Relaxed structures from a DFT study of a free-standing (111) film of 5 cation layers cut from monoclinic (P21/c) HfO2; bare

They can include metastable forms, forms that only their symmetry keeps from distorting, and reference structures, such as a clean host or a free molecule. Many lattices were held, and may come from another functional. Learned potentials proposed many of the starting structures, and made any amorphous part.

A film (20 Hf and 40 O atoms), relaxed in r2SCAN+rVV10:
60
Lattice="7.2621 0 0 -3.1046 6.6914 0 0 0 27.4" pbc="T T F"
O -1.152 6.06 6.977
O 1.739 5.37 7.239
O -0.339 1.208 7.314
O 3.448 2.051 7.499
Hf 1.608 1.062 7.924
Hf 5.165 0.648 7.989
Hf 3.16 4.078 8.247
Hf -0.134 4.84 8.169
O 1.255 3.199 8.58
O 5.211 4.097 8.629
O 0.149 6.619 9.098
O 3.065 5.918 9.243
O 5.455 1.62 9.751
O 1.086 0.953 9.953
O 3.242 3.375 10.174
O -0.151 4.386 10.363
Hf 5.25 3.405 10.678
Hf 1.341 2.919 10.801
Hf 6.487 0.227 10.97
Hf -0.482 6.458 11.09
O -2.372 5.475 11.41
O 1.495 6.521 11.613
O -0.471 2.207 11.798
O 2.347 1.516 12.061
O 1.822 3.958 12.51
O 4.644 3.234 12.748
O -0.422 5.586 13.028
O 3.454 6.647 13.19
Hf -2.324 5.177 13.624
Hf 1.557 5.678 13.56
Hf 6.175 2.04 13.841
Hf 2.794 2.541 13.776
O 4.278 1.071 14.21
O 0.893 2.133 14.372
O 3.088 4.484 14.653
O -1.352 3.76 14.891
O -1.877 6.202 15.339
O 0.941 5.511 15.602
O 6.238 1.198 15.788
O 2.843 2.244 15.99
Hf 0.952 1.26 16.311
Hf 4.351 0.799 16.43
Hf -0.871 4.799 16.599
Hf 2.482 4.314 16.722
O 0.621 3.332 17.037
O 4.49 4.343 17.226
O 2.489 0.074 17.448
O 2.278 6.098 17.649
O 4.668 1.8 18.158
O 0.321 1.099 18.303
O 2.521 3.622 18.772
O -0.785 4.518 18.82
Hf 0.604 2.877 19.232
Hf 4.573 3.639 19.153
Hf 5.672 0.378 19.412
Hf -1.137 6.655 19.476
O 4.284 5.667 19.902
O 0.81 6.509 20.087
O 5.994 2.348 20.162
O 1.624 1.658 20.423
